Relaxed crystal structures

Sr2Bi2Se5 (P-3m1), relaxed in vdW-DF-cx:
{"group": "P-3m1", "cell": {"a": 4.261, "c": 16.678}, "sites": [["Sr", "2d", "1/3", "2/3", 0.1104], ["Bi", "2c", 0, 0, 0.3347], ["Se", "1a", 0, 0, 0], ["Se", "2d", "1/3", "2/3", 0.4249], ["Se", "2d", "1/3", "2/3", 0.7799]]}
